Relaxed structures from a DFT study of Ti substituting for Si at the coincidence interface of C54 TiSi2(001) with Ti-terminated TiN(111)

They can include metastable forms and reference structures, such as a clean host or a free molecule. Learned potentials proposed many of the starting structures, and made any amorphous part.

A slab (N57Si83Ti119, net moment 9.9 μB), relaxed in r2SCAN with the first 59 atoms held:
259
Lattice="11.873 4.1324 0 2.3153 12.3972 0 0 0 33.44" pbc="T T F"
N 5.993 2.881 12.629
N 10.833 10.036 12.637
N 9.554 12.662 12.638
N 11.152 15.067 12.637
N 1.489 0.721 12.671
N 3.136 3.07 12.661
N 10.489 5.062 12.72
N 7.623 5.269 12.656
N 4.684 5.479 12.679
N 1.853 5.725 12.714
N 12.097 7.457 12.729
N 9.222 7.666 12.7
N 6.315 7.886 12.724
N 3.45 8.088 12.681
N 7.937 10.29 12.687
N 5.061 10.464 12.736
N 2.166 10.709 12.698
N 12.441 12.46 12.67
N 6.671 12.865 12.661
Ti 6.109 4.567 13.722
Ti 10.93 11.698 13.731
Ti 4.564 2.109 13.843
Ti 7.717 6.919 13.849
Ti 9.324 9.356 13.83
Ti 5.141 12.143 13.834
Ti 1.655 2.391 13.873
Ti 8.968 4.285 13.901
Ti 3.227 4.673 13.916
Ti 4.81 7.104 13.888
Ti 1.941 7.447 13.91
Ti 12.232 9.164 13.885
Ti 3.497 9.743 13.884
Ti 8.077 11.992 13.892
Ti 2.341 12.381 13.874
Ti 12.467 14.15 13.855
Ti 9.672 14.332 13.866
Ti 10.572 6.721 13.986
Ti 6.492 9.552 13.988
Si 6.182 6.657 16.047
Si 10.833 9.557 16.049
Si 13.532 13.508 16.039
Si 8.488 13.602 16.032
Si 1.203 1.204 16.094
Si 3.486 2.709 16.054
Si 8.522 5.519 16.061
Si 8.543 10.79 16.062
Si 3.856 11.013 16.078
Si 10.798 15.091 16.07
Ti 6.071 3.892 16.218
Si 3.765 5.577 16.19
Si 1.316 6.602 16.196
Ti 10.915 12.4 16.217
Ti 1.279 3.96 16.28
Ti 10.782 3.991 16.3
Ti 3.899 8.213 16.301
Ti 8.494 8.15 16.286
Ti 6.212 12.269 16.264
Si 6.184 9.599 16.443
Si 10.831 6.714 16.457
Ti 3.101 3.104 4.427
Ti 4.464 2.172 6.534
Ti 1.632 2.386 6.542
Ti 8.985 4.332 6.499
Ti 6.078 4.538 6.486
Ti 3.22 4.74 6.538
Ti 10.606 6.72 6.507
Ti 7.719 6.939 6.502
Ti 4.837 7.159 6.507
Ti 1.961 7.375 6.503
Ti 12.24 9.097 6.493
Ti 9.338 9.327 6.503
Ti 6.455 9.553 6.507
Ti 3.576 9.775 6.507
Ti 10.954 11.719 6.495
Ti 8.069 11.942 6.5
Ti 5.19 12.189 6.495
Ti 2.312 12.384 6.505
Ti 12.569 14.119 6.497
Ti 9.683 14.335 6.493
N 2.988 1.429 7.705
N 7.482 3.608 7.651
N 4.603 3.825 7.699
N 1.722 4.042 7.707
N 11.969 5.775 7.679
N 9.103 5.999 7.667
N 6.217 6.214 7.659
N 3.339 6.451 7.674
N 10.721 8.386 7.663
N 7.835 8.604 7.666
N 4.956 8.825 7.669
N 2.078 9.045 7.665
N 12.334 10.778 7.658
N 9.45 10.993 7.66
N 6.567 11.217 7.66
N 3.694 11.439 7.666
N 11.066 13.392 7.654
N 8.195 13.599 7.666
N 12.684 15.789 7.662
Ti 1.479 0.701 8.907
Ti 5.992 2.874 8.887
Ti 3.102 3.098 8.941
Ti 10.477 5.053 8.907
Ti 7.595 5.275 8.885
Ti 4.718 5.501 8.896
Ti 1.842 5.716 8.907
Ti 12.09 7.443 8.912
Ti 9.216 7.665 8.901
Ti 6.335 7.882 8.903
Ti 3.456 8.108 8.907
Ti 10.837 10.05 8.887
Ti 7.947 10.269 8.896
Ti 5.071 10.494 8.902
Ti 2.189 10.714 8.897
Ti 12.449 12.45 8.884
Ti 9.571 12.66 8.882
Ti 6.69 12.873 8.898
Ti 11.181 15.06 8.887
N 4.491 2.147 10.174
N 1.598 2.372 10.197
N 8.984 4.334 10.171
N 6.1 4.553 10.159
N 3.215 4.772 10.187
N 10.598 6.718 10.19
N 7.722 6.94 10.181
N 4.832 7.166 10.185
N 1.955 7.383 10.179
N 12.216 9.11 10.184
N 9.331 9.32 10.179
N 6.448 9.543 10.19
N 3.571 9.771 10.189
N 10.951 11.717 10.163
N 8.062 11.933 10.171
N 5.184 12.153 10.182
N 12.565 14.125 10.168
N 9.682 14.329 10.157
N 14.175 16.513 10.19
Ti 7.494 3.61 11.425
Ti 4.595 3.827 11.435
Ti 6.209 6.225 11.442
Ti 12.335 10.778 11.442
Ti 9.438 10.983 11.429
Ti 11.063 13.396 11.427
Ti 8.187 13.605 11.437
Ti 2.983 1.425 11.454
Ti 1.723 4.045 11.485
Ti 11.985 5.787 11.488
Ti 9.106 5.997 11.473
Ti 3.337 6.427 11.472
Ti 10.721 8.379 11.472
Ti 7.82 8.6 11.482
Ti 4.953 8.829 11.496
Ti 2.057 9.045 11.456
Ti 6.563 11.203 11.477
Ti 3.681 11.434 11.46
Ti 12.683 15.79 11.472
Ti 4.929 1.939 18.235
Ti 12.07 14.342 18.237
Si 7.366 3.34 18.291
Si 2.59 3.352 18.34
Si 4.874 4.687 18.309
Ti 7.312 6.074 18.314
Si 2.54 8.795 18.341
Ti 9.693 10.209 18.312
Si 2.579 11.59 18.329
Si 12.119 11.601 18.31
Si 9.619 12.947 18.29
Si 4.855 12.963 18.309
Si 9.64 4.721 18.38
Ti 2.559 6.074 18.389
Ti 12.089 6.054 18.429
Si 4.995 7.459 18.403
Si 9.685 7.472 18.427
Si 7.317 8.816 18.419
Si 12.01 8.814 18.399
Ti 4.904 10.233 18.412
Si 7.357 11.566 18.364
Si 4.992 3.316 20.435
Si 12.002 12.968 20.441
Ti 9.654 14.339 20.446
Si 0.167 0.518 20.527
Ti 2.574 1.944 20.487
Si 2.53 4.68 20.498
Si 7.278 4.663 20.456
Ti 4.933 6.053 20.495
Ti 9.697 6.063 20.52
Si 7.337 7.444 20.495
Si 2.593 7.467 20.499
Si 12.097 7.475 20.519
Si 4.899 8.81 20.504
Si 9.661 8.84 20.503
Ti 2.547 10.203 20.487
Ti 7.299 10.221 20.514
Ti 12.063 10.233 20.498
Si 4.953 11.637 20.516
Si 9.723 11.622 20.459
Si 7.232 12.962 20.452
Si 12.069 15.717 20.452
Si 1.361 2.627 22.64
Si 6.11 2.62 22.579
Ti 3.768 4.004 22.595
Ti 8.519 4.003 22.588
Si 1.407 5.38 22.63
Si 6.168 5.379 22.596
Si 10.936 5.404 22.648
Si 8.477 6.75 22.6
Si 3.713 6.751 22.626
Ti 6.129 8.143 22.608
Ti 10.871 8.142 22.629
Si 3.763 9.52 22.62
Si 8.522 9.535 22.602
Si 6.062 10.891 22.634
Si 10.823 10.9 22.613
Ti 8.471 12.283 22.591
Ti 13.223 12.28 22.595
Si 6.125 13.682 22.64
Si 10.879 13.66 22.587
Si 13.184 15.033 22.609
Ti 3.726 12.285 22.659
Si 3.71 2.651 24.749
Si 8.524 5.401 24.716
Si 6.129 6.737 24.707
Si 1.355 6.761 24.723
Ti 8.505 8.143 24.712
Si 3.707 10.848 24.744
Si 8.469 10.884 24.722
Si 8.431 13.685 24.718
Si 13.246 13.665 24.723
Si 10.798 15.021 24.716
Si 1.427 1.295 24.817
Ti 1.39 4.01 24.811
Ti 6.14 4.012 24.759
Ti 10.902 4 24.807
Si 3.784 5.364 24.767
Si 10.837 6.769 24.782
Ti 3.749 8.137 24.789
Si 6.165 9.505 24.753
Si 10.911 9.524 24.755
Ti 6.077 12.251 24.809
Ti 10.833 12.29 24.792
Ti 4.85 1.956 26.841
Si 7.453 3.307 26.84
Si 9.574 4.769 26.842
Ti 2.555 6.108 26.843
Si 5.062 7.299 26.807
Ti 4.944 10.142 26.847
Si 12.161 11.526 26.835
Ti 12.005 14.33 26.836
Si 4.743 4.622 26.878
Ti 11.983 6.03 26.894
Ti 7.32 6.073 26.859
Si 9.659 7.531 26.891
Si 7.316 8.789 26.878
Si 11.953 8.83 26.867
Si 2.379 8.863 26.861
Ti 9.707 10.249 26.858
Si 2.747 11.518 26.874
Si 7.41 11.461 26.855
Si 4.772 13.076 26.939
Si 9.436 13.069 26.863

A slab (N57Si83Ti119, net moment 9.8 μB), relaxed in r2SCAN with the first 59 atoms held:
259
Lattice="11.873 4.1324 0 2.3153 12.3972 0 0 0 33.44" pbc="T T F"
N 5.993 2.881 12.629
N 10.833 10.036 12.637
N 9.554 12.662 12.638
N 11.152 15.067 12.637
N 1.489 0.721 12.671
N 3.136 3.07 12.661
N 10.489 5.062 12.72
N 7.623 5.269 12.656
N 4.684 5.479 12.679
N 1.853 5.725 12.714
N 12.097 7.457 12.729
N 9.222 7.666 12.7
N 6.315 7.886 12.724
N 3.45 8.088 12.681
N 7.937 10.29 12.687
N 5.061 10.464 12.736
N 2.166 10.709 12.698
N 12.441 12.46 12.67
N 6.671 12.865 12.661
Ti 6.109 4.567 13.722
Ti 10.93 11.698 13.731
Ti 4.564 2.109 13.843
Ti 7.717 6.919 13.849
Ti 9.324 9.356 13.83
Ti 5.141 12.143 13.834
Ti 1.655 2.391 13.873
Ti 8.968 4.285 13.901
Ti 3.227 4.673 13.916
Ti 4.81 7.104 13.888
Ti 1.941 7.447 13.91
Ti 12.232 9.164 13.885
Ti 3.497 9.743 13.884
Ti 8.077 11.992 13.892
Ti 2.341 12.381 13.874
Ti 12.467 14.15 13.855
Ti 9.672 14.332 13.866
Ti 10.572 6.721 13.986
Ti 6.492 9.552 13.988
Si 6.182 6.657 16.047
Si 10.833 9.557 16.049
Si 13.532 13.508 16.039
Si 8.488 13.602 16.032
Si 1.203 1.204 16.094
Si 3.486 2.709 16.054
Si 8.522 5.519 16.061
Si 8.543 10.79 16.062
Si 3.856 11.013 16.078
Si 10.798 15.091 16.07
Ti 6.071 3.892 16.218
Si 3.765 5.577 16.19
Si 1.316 6.602 16.196
Ti 10.915 12.4 16.217
Ti 1.279 3.96 16.28
Ti 10.782 3.991 16.3
Ti 3.899 8.213 16.301
Ti 8.494 8.15 16.286
Ti 6.212 12.269 16.264
Si 6.184 9.599 16.443
Si 10.831 6.714 16.457
Ti 4.488 2.155 6.504
Ti 1.608 2.373 6.51
Ti 8.99 4.333 6.506
Ti 6.106 4.551 6.503
Ti 3.222 4.767 6.507
Ti 10.603 6.722 6.513
Ti 7.722 6.941 6.51
Ti 4.84 7.161 6.512
Ti 1.958 7.377 6.51
Ti 12.215 9.114 6.511
Ti 9.335 9.328 6.511
Ti 6.455 9.549 6.514
Ti 3.575 9.77 6.515
Ti 10.95 11.723 6.502
Ti 8.069 11.939 6.505
Ti 5.189 12.158 6.512
Ti 2.312 12.38 6.511
Ti 12.569 14.12 6.505
Ti 9.687 14.336 6.499
N 2.988 1.429 7.669
N 7.487 3.607 7.662
N 4.602 3.824 7.663
N 1.723 4.041 7.671
N 11.983 5.781 7.675
N 9.105 5.998 7.674
N 6.219 6.217 7.67
N 3.337 6.436 7.67
N 10.717 8.386 7.674
N 7.835 8.604 7.674
N 4.955 8.823 7.676
N 2.077 9.044 7.672
N 12.332 10.782 7.669
N 9.449 10.995 7.667
N 6.569 11.213 7.671
N 3.691 11.435 7.677
N 11.066 13.393 7.661
N 8.183 13.608 7.662
N 12.685 15.787 7.67
Ti 1.488 0.704 8.904
Ti 5.984 2.88 8.884
Ti 3.102 3.097 8.897
Ti 10.485 5.057 8.91
Ti 7.602 5.276 8.893
Ti 4.717 5.49 8.892
Ti 1.841 5.707 8.904
Ti 12.099 7.447 8.909
Ti 9.216 7.665 8.908
Ti 6.334 7.882 8.91
Ti 3.455 8.1 8.91
Ti 10.832 10.054 8.895
Ti 7.947 10.27 8.903
Ti 5.069 10.488 8.909
Ti 2.19 10.711 8.903
Ti 12.447 12.45 8.89
Ti 9.564 12.664 8.885
Ti 6.682 12.879 8.895
Ti 11.183 15.062 8.893
N 4.486 2.15 10.164
N 1.604 2.374 10.188
N 8.989 4.336 10.173
N 6.1 4.553 10.16
N 3.214 4.766 10.177
N 10.604 6.72 10.19
N 7.723 6.94 10.186
N 4.831 7.16 10.185
N 1.955 7.378 10.178
N 12.216 9.111 10.184
N 9.33 9.321 10.183
N 6.448 9.542 10.194
N 3.571 9.765 10.191
N 10.947 11.72 10.165
N 8.058 11.936 10.171
N 5.184 12.152 10.183
N 12.565 14.125 10.172
N 9.678 14.332 10.156
N 14.18 16.515 10.19
Ti 7.493 3.609 11.426
Ti 4.593 3.826 11.432
Ti 6.208 6.224 11.443
Ti 12.336 10.777 11.444
Ti 9.438 10.984 11.431
Ti 11.062 13.397 11.428
Ti 8.186 13.605 11.437
Ti 2.983 1.427 11.451
Ti 1.724 4.044 11.482
Ti 11.985 5.787 11.489
Ti 9.107 5.996 11.475
Ti 3.337 6.426 11.472
Ti 10.722 8.378 11.472
Ti 7.82 8.6 11.484
Ti 4.952 8.828 11.498
Ti 2.057 9.044 11.457
Ti 6.563 11.204 11.478
Ti 3.681 11.436 11.461
Ti 12.684 15.79 11.473
Ti 4.93 1.94 18.232
Ti 12.069 14.348 18.243
Si 7.369 3.343 18.297
Si 2.591 3.353 18.334
Si 4.875 4.687 18.305
Ti 7.312 6.073 18.323
Si 2.541 8.801 18.338
Ti 9.694 10.208 18.313
Si 2.58 11.595 18.335
Si 12.12 11.605 18.308
Si 9.621 12.948 18.29
Si 4.854 12.959 18.304
Si 9.64 4.722 18.391
Ti 2.56 6.075 18.384
Ti 12.091 6.054 18.427
Si 4.994 7.459 18.403
Si 9.685 7.468 18.431
Si 7.315 8.808 18.422
Si 12.011 8.815 18.395
Ti 4.901 10.231 18.408
Si 7.355 11.556 18.356
Si 4.993 3.318 20.428
Si 7.246 12.959 20.435
Si 12 12.97 20.44
Ti 9.653 14.338 20.448
Si 0.156 0.522 20.526
Ti 2.569 1.946 20.475
Si 2.534 4.683 20.487
Si 7.282 4.658 20.479
Ti 4.944 6.049 20.489
Ti 9.694 6.064 20.536
Si 7.348 7.446 20.517
Si 2.588 7.469 20.485
Si 12.093 7.479 20.512
Si 4.909 8.808 20.504
Si 9.655 8.836 20.506
Ti 2.544 10.206 20.489
Ti 7.306 10.218 20.511
Ti 12.06 10.233 20.489
Si 4.957 11.629 20.506
Si 9.727 11.62 20.46
Si 12.059 15.725 20.476
Si 1.358 2.622 22.622
Si 6.12 2.638 22.581
Ti 3.767 4.003 22.585
Ti 8.529 4.028 22.643
Si 1.403 5.382 22.606
Si 6.18 5.399 22.616
Si 3.718 6.76 22.581
Ti 6.124 8.141 22.633
Ti 10.874 8.147 22.626
Si 3.766 9.531 22.606
Si 8.528 9.531 22.61
Si 6.067 10.869 22.623
Si 10.823 10.888 22.614
Ti 3.723 12.278 22.635
Ti 8.469 12.279 22.582
Ti 13.229 12.282 22.586
Si 6.126 13.657 22.575
Si 10.887 13.661 22.586
Si 13.189 15.035 22.631
Si 10.933 5.417 22.678
Si 8.479 6.738 22.652
Si 3.745 2.619 24.703
Si 3.759 5.412 24.697
Si 1.365 6.754 24.697
Ti 3.739 8.136 24.729
Ti 8.485 8.154 24.737
Si 3.733 10.854 24.747
Si 8.44 10.889 24.723
Ti 6.094 12.282 24.735
Si 13.275 13.644 24.733
Si 8.498 13.672 24.706
Si 10.82 14.984 24.729
Si 1.409 1.269 24.752
Ti 1.377 4.024 24.794
Ti 6.15 4.002 24.769
Ti 10.895 3.996 24.844
Si 6.067 6.738 24.761
Si 10.86 6.799 24.781
Si 6.179 9.502 24.814
Si 10.857 9.491 24.802
Ti 10.859 12.272 24.771
Si 8.556 5.453 24.88
Ti 4.967 1.967 26.839
Si 2.692 3.246 26.82
Si 4.747 4.698 26.805
Ti 2.53 6.029 26.835
Si 12.149 11.399 26.816
Si 7.329 11.58 26.827
Si 9.528 13.038 26.835
Ti 12.05 14.301 26.839
Si 7.5 3.222 26.868
Ti 12.108 6.003 26.898
Si 4.963 7.517 26.857
Si 2.47 8.781 26.86
Ti 4.97 10.189 26.899
Ti 9.628 10.298 26.894
Si 2.687 11.459 26.862
Si 4.846 12.967 26.864
Ti 7.093 5.904 26.955
Ti 9.584 7.24 26.97
Si 7.373 8.653 27.026
Si 11.792 8.737 26.956
Si 9.566 4.667 27.134

A slab (N57Si83Ti119, net moment 9.8 μB), relaxed in r2SCAN with the first 59 atoms held:
259
Lattice="11.873 4.1324 0 2.3153 12.3972 0 0 0 33.44" pbc="T T F"
N 5.993 2.881 12.629
N 10.833 10.036 12.637
N 9.554 12.662 12.638
N 11.152 15.067 12.637
N 1.489 0.721 12.671
N 3.136 3.07 12.661
N 10.489 5.062 12.72
N 7.623 5.269 12.656
N 4.684 5.479 12.679
N 1.853 5.725 12.714
N 12.097 7.457 12.729
N 9.222 7.666 12.7
N 6.315 7.886 12.724
N 3.45 8.088 12.681
N 7.937 10.29 12.687
N 5.061 10.464 12.736
N 2.166 10.709 12.698
N 12.441 12.46 12.67
N 6.671 12.865 12.661
Ti 6.109 4.567 13.722
Ti 10.93 11.698 13.731
Ti 4.564 2.109 13.843
Ti 7.717 6.919 13.849
Ti 9.324 9.356 13.83
Ti 5.141 12.143 13.834
Ti 1.655 2.391 13.873
Ti 8.968 4.285 13.901
Ti 3.227 4.673 13.916
Ti 4.81 7.104 13.888
Ti 1.941 7.447 13.91
Ti 12.232 9.164 13.885
Ti 3.497 9.743 13.884
Ti 8.077 11.992 13.892
Ti 2.341 12.381 13.874
Ti 12.467 14.15 13.855
Ti 9.672 14.332 13.866
Ti 10.572 6.721 13.986
Ti 6.492 9.552 13.988
Si 6.182 6.657 16.047
Si 10.833 9.557 16.049
Si 13.532 13.508 16.039
Si 8.488 13.602 16.032
Si 1.203 1.204 16.094
Si 3.486 2.709 16.054
Si 8.522 5.519 16.061
Si 8.543 10.79 16.062
Si 3.856 11.013 16.078
Si 10.798 15.091 16.07
Ti 6.071 3.892 16.218
Si 3.765 5.577 16.19
Si 1.316 6.602 16.196
Ti 10.915 12.4 16.217
Ti 1.279 3.96 16.28
Ti 10.782 3.991 16.3
Ti 3.899 8.213 16.301
Ti 8.494 8.15 16.286
Ti 6.212 12.269 16.264
Si 6.184 9.599 16.443
Si 10.831 6.714 16.457
Ti 4.488 2.155 6.504
Ti 1.608 2.373 6.51
Ti 8.99 4.333 6.507
Ti 6.106 4.551 6.503
Ti 3.222 4.767 6.507
Ti 10.603 6.722 6.513
Ti 7.722 6.941 6.51
Ti 4.84 7.161 6.512
Ti 1.958 7.377 6.51
Ti 12.215 9.114 6.511
Ti 9.335 9.328 6.511
Ti 6.455 9.549 6.514
Ti 3.575 9.77 6.515
Ti 10.95 11.723 6.502
Ti 8.069 11.939 6.505
Ti 5.189 12.158 6.512
Ti 2.312 12.38 6.511
Ti 12.569 14.12 6.505
Ti 9.687 14.336 6.499
N 2.988 1.429 7.669
N 7.487 3.607 7.662
N 4.602 3.824 7.663
N 1.723 4.041 7.671
N 11.983 5.781 7.675
N 9.105 5.998 7.674
N 6.219 6.217 7.67
N 3.337 6.436 7.67
N 10.717 8.386 7.674
N 7.835 8.604 7.674
N 4.955 8.823 7.676
N 2.077 9.044 7.672
N 12.332 10.782 7.669
N 9.449 10.995 7.667
N 6.569 11.213 7.671
N 3.691 11.435 7.677
N 11.066 13.393 7.661
N 8.183 13.608 7.662
N 12.685 15.787 7.67
Ti 1.488 0.704 8.904
Ti 5.984 2.88 8.884
Ti 3.102 3.097 8.897
Ti 10.485 5.057 8.91
Ti 7.602 5.276 8.893
Ti 4.717 5.49 8.892
Ti 1.841 5.707 8.904
Ti 12.099 7.447 8.909
Ti 9.216 7.665 8.908
Ti 6.334 7.882 8.91
Ti 3.455 8.1 8.91
Ti 10.832 10.054 8.895
Ti 7.947 10.27 8.903
Ti 5.069 10.488 8.909
Ti 2.19 10.711 8.903
Ti 12.447 12.45 8.89
Ti 9.564 12.664 8.885
Ti 6.682 12.879 8.895
Ti 11.183 15.062 8.893
N 4.486 2.15 10.164
N 1.604 2.374 10.187
N 8.989 4.336 10.173
N 6.1 4.553 10.16
N 3.214 4.766 10.177
N 10.604 6.72 10.19
N 7.723 6.94 10.186
N 4.831 7.161 10.185
N 1.955 7.378 10.178
N 12.216 9.111 10.184
N 9.33 9.321 10.183
N 6.448 9.542 10.194
N 3.571 9.765 10.191
N 10.947 11.72 10.165
N 8.058 11.936 10.171
N 5.184 12.153 10.183
N 12.565 14.125 10.172
N 9.678 14.332 10.156
N 14.18 16.515 10.19
Ti 7.493 3.609 11.425
Ti 4.593 3.827 11.432
Ti 6.208 6.224 11.443
Ti 12.336 10.777 11.444
Ti 9.438 10.984 11.431
Ti 11.062 13.397 11.428
Ti 8.186 13.605 11.437
Ti 2.983 1.427 11.451
Ti 1.724 4.044 11.482
Ti 11.985 5.787 11.489
Ti 9.107 5.997 11.475
Ti 3.337 6.426 11.472
Ti 10.722 8.378 11.473
Ti 7.82 8.6 11.484
Ti 4.952 8.829 11.498
Ti 2.057 9.044 11.457
Ti 6.563 11.204 11.478
Ti 3.681 11.435 11.461
Ti 12.684 15.79 11.473
Ti 4.93 1.941 18.235
Ti 12.069 14.342 18.237
Si 7.366 3.341 18.289
Si 2.593 3.359 18.343
Si 4.872 4.685 18.308
Ti 7.313 6.074 18.316
Si 2.539 8.795 18.339
Ti 9.692 10.207 18.318
Si 2.577 11.59 18.325
Si 12.118 11.599 18.309
Si 9.62 12.943 18.291
Si 4.857 12.966 18.304
Si 9.641 4.722 18.384
Ti 2.559 6.073 18.39
Ti 12.092 6.06 18.431
Si 4.996 7.457 18.401
Si 9.687 7.472 18.434
Si 7.315 8.812 18.42
Si 12.011 8.815 18.401
Ti 4.902 10.23 18.405
Si 7.356 11.558 18.359
Si 4.992 3.318 20.436
Si 7.248 12.958 20.439
Si 12.002 12.963 20.434
Ti 9.653 14.341 20.438
Si 0.162 0.522 20.515
Ti 2.567 1.947 20.482
Si 2.523 4.682 20.506
Si 7.276 4.663 20.458
Ti 4.934 6.054 20.494
Ti 9.687 6.064 20.531
Si 7.34 7.444 20.503
Si 2.594 7.472 20.495
Si 12.086 7.482 20.535
Si 4.905 8.81 20.499
Si 9.663 8.834 20.525
Ti 2.549 10.204 20.483
Ti 7.316 10.213 20.511
Ti 12.067 10.228 20.498
Si 4.954 11.631 20.493
Si 9.731 11.621 20.466
Si 12.069 15.714 20.453
Si 6.12 2.605 22.587
Ti 3.771 4.008 22.602
Ti 8.522 4.011 22.587
Si 6.173 5.388 22.591
Si 10.941 5.39 22.633
Si 3.711 6.759 22.611
Si 8.476 6.774 22.633
Ti 6.117 8.137 22.614
Si 3.758 9.515 22.616
Si 8.527 9.537 22.643
Si 6.065 10.885 22.588
Si 10.83 10.871 22.617
Ti 3.725 12.274 22.618
Ti 8.474 12.275 22.599
Ti 13.225 12.282 22.597
Si 6.132 13.665 22.577
Si 10.884 13.663 22.559
Si 13.187 15.017 22.616
Si 1.365 2.632 22.651
Si 1.406 5.412 22.66
Ti 10.881 8.163 22.676
Si 3.774 2.591 24.721
Ti 6.138 4.006 24.741
Si 3.759 5.398 24.726
Si 8.536 5.396 24.727
Si 6.102 6.744 24.724
Si 6.122 9.551 24.72
Si 3.73 10.874 24.719
Ti 6.096 12.277 24.708
Ti 10.839 12.287 24.704
Si 10.81 15.004 24.702
Si 1.451 1.243 24.763
Ti 1.375 4 24.848
Ti 10.907 3.998 24.791
Si 10.866 6.719 24.765
Si 1.337 6.803 24.755
Ti 3.738 8.147 24.792
Ti 8.508 8.137 24.797
Si 8.413 10.889 24.76
Si 8.54 13.635 24.781
Si 13.22 13.61 24.785
Si 10.903 9.599 24.882
Si 2.747 3.187 26.845
Si 7.412 3.278 26.805
Si 4.848 4.717 26.844
Si 5.036 7.372 26.837
Si 7.101 8.812 26.826
Si 2.65 11.411 26.831
Ti 5.028 1.938 26.874
Si 9.574 4.772 26.851
Ti 2.573 6.006 26.876
Ti 12.11 6.042 26.86
Ti 7.314 6.077 26.853
Si 9.856 7.355 26.899
Si 2.28 8.723 26.939
Ti 4.893 10.157 26.862
Ti 11.931 11.381 26.947
Si 7.276 11.682 26.865
Si 4.889 12.897 26.884
Ti 12.006 14.421 26.882
Ti 9.434 10.055 26.956
Si 9.732 12.809 26.997
Si 11.899 8.818 27.14
